Relaxed surfaces of SnMoO4F2 (P-1)

Miller indices refer to the conventional cell with roughly a = 5.4 Å, b = 5.4 Å, c = 6.7 Å, alpha = 78.3°, beta = 101.7°, gamma = 90.2°. A slab's termination, or an adsorbate's site, needn't be the most stable one. Unless it was free, the lattice is the bulk crystal's, which may come from another functional.

A (001) slab (8 F, 4 Mo, 16 O and 4 Sn atoms), relaxed in r2SCAN+rVV10:
32
Lattice="5.4088 0 0 0.0307 5.4324 0 0 0 27.7904" pbc="T T F"
F 3.482 0.702 7.329
F 0.639 3.393 7.419
Sn 3.428 0.716 9.226
O 2.014 2.142 9.194
Mo 0.729 3.421 9.236
O 4.855 4.701 9.28
O 4.855 2.119 9.835
O 2.021 4.716 9.764
O 3.311 0.682 11.339
O 0.83 3.437 11.407
O 0.731 0.584 11.92
O 3.417 3.541 11.908
Mo 2.072 4.761 11.911
Sn 4.761 2.05 11.969
F 2.121 4.802 13.747
F 2.107 2.072 13.904
F 4.792 2.056 13.886
F 4.809 4.758 14.043
Sn 2.137 2.078 15.821
O 3.482 0.587 15.883
O 0.759 3.544 15.871
Mo 4.858 4.799 15.879
O 0.66 0.691 16.384
O 3.588 3.446 16.451
O 2.044 2.009 17.956
O 4.908 4.844 18.027
O 2.075 4.86 18.51
Mo 0.761 0.707 18.554
O 4.885 1.986 18.596
Sn 3.47 3.412 18.565
F 0.851 0.735 20.372
F 3.417 3.426 20.461

A (011) slab (12 F, 6 Mo, 24 O and 6 Sn atoms), relaxed in r2SCAN+rVV10:
48
Lattice="5.4088 0 0 1.3369 7.7549 0 0 0 28.4633" pbc="T T F"
F 5.635 4.397 7.046
O 1.548 0.536 7.151
O 3.379 2.509 7.322
F 5.251 7.204 8.038
Mo 2.861 0.957 8.096
Sn 4.707 3.57 8.466
O 4.851 1.804 9.341
O 3.45 4.694 9.464
O 2.195 1.287 9.692
F 1.914 6.685 9.69
O 0.915 3.907 9.789
Mo 2.06 5.115 10.639
Sn 0.695 1.981 10.881
O 2.228 3.246 11.71
O 6.168 5.669 11.74
F 3.556 0.318 11.853
F 0.857 0.423 11.987
O 3.356 5.316 12.035
O 4.815 2.89 12.128
Sn 4.789 6.526 12.974
Mo 3.431 3.489 13.141
O 4.666 4.691 14.031
F 3.465 1.91 14.084
O 2.092 4.083 14.216
O 3.44 7.283 14.248
F 0.73 1.701 14.379
O 6.274 6.675 14.432
Mo 0.764 0.122 15.323
Sn 6.151 4.84 15.489
O 4.789 0.721 16.335
O 2.176 6.05 16.428
F 3.338 3.188 16.476
F 0.638 3.293 16.61
O 4.772 5.697 16.724
O 1.967 0.365 16.753
Sn 3.5 1.63 17.583
Mo 3.472 6.251 17.825
O 4.617 7.459 18.675
O 1.999 2.324 18.771
F 3.618 4.681 18.773
O 2.082 6.673 18.999
O 4.753 1.807 19.123
Sn 4.897 0.041 19.998
Mo 1.334 2.654 20.368
F 5.69 4.163 20.425
O 0.815 1.102 21.142
O 2.646 3.076 21.313
F 5.305 6.969 21.418

A (001) slab (12 F, 6 Mo, 24 O and 6 Sn atoms), relaxed in r2SCAN+rVV10 with the first 20 atoms held:
48
Lattice="5.4088 0 0 0.0307 5.4324 0 0 0 34.3998" pbc="T T F"
F 2.127 4.793 13.755
F 2.108 2.065 13.899
F 4.791 2.063 13.891
F 4.802 4.767 14.035
Sn 2.135 2.081 15.818
O 3.493 0.602 15.888
O 0.751 3.541 15.851
Mo 4.848 4.791 15.874
O 0.669 0.684 16.388
O 3.577 3.46 16.448
O 2.016 2.044 17.952
O 4.924 4.82 18.012
Mo 0.745 0.713 18.526
O 4.841 1.963 18.549
O 2.1 4.902 18.512
Sn 3.457 3.422 18.582
F 0.79 0.737 20.365
F 0.802 3.441 20.509
F 3.484 3.439 20.5
F 3.466 0.711 20.645
F 3.495 0.699 7.336
F 0.632 3.374 7.426
Sn 3.439 0.712 9.232
O 2.027 2.141 9.2
Mo 0.738 3.417 9.242
O 4.866 4.698 9.29
O 4.866 2.115 9.842
O 2.029 4.713 9.768
O 3.317 0.68 11.346
O 0.841 3.433 11.411
O 0.739 0.58 11.926
O 3.427 3.538 11.911
Mo 2.082 4.757 11.917
Sn 4.771 2.045 11.974
Sn 0.822 3.459 22.426
Mo 3.511 0.747 22.482
O 2.166 1.966 22.489
O 4.853 4.924 22.474
O 4.752 2.071 22.989
O 2.275 4.824 23.054
O 3.563 0.791 24.632
O 0.727 3.389 24.558
O 0.727 0.806 25.11
Mo 4.854 2.087 25.157
O 3.566 3.362 25.199
Sn 2.154 4.792 25.168
F 4.961 2.13 26.974
F 2.097 4.805 27.064
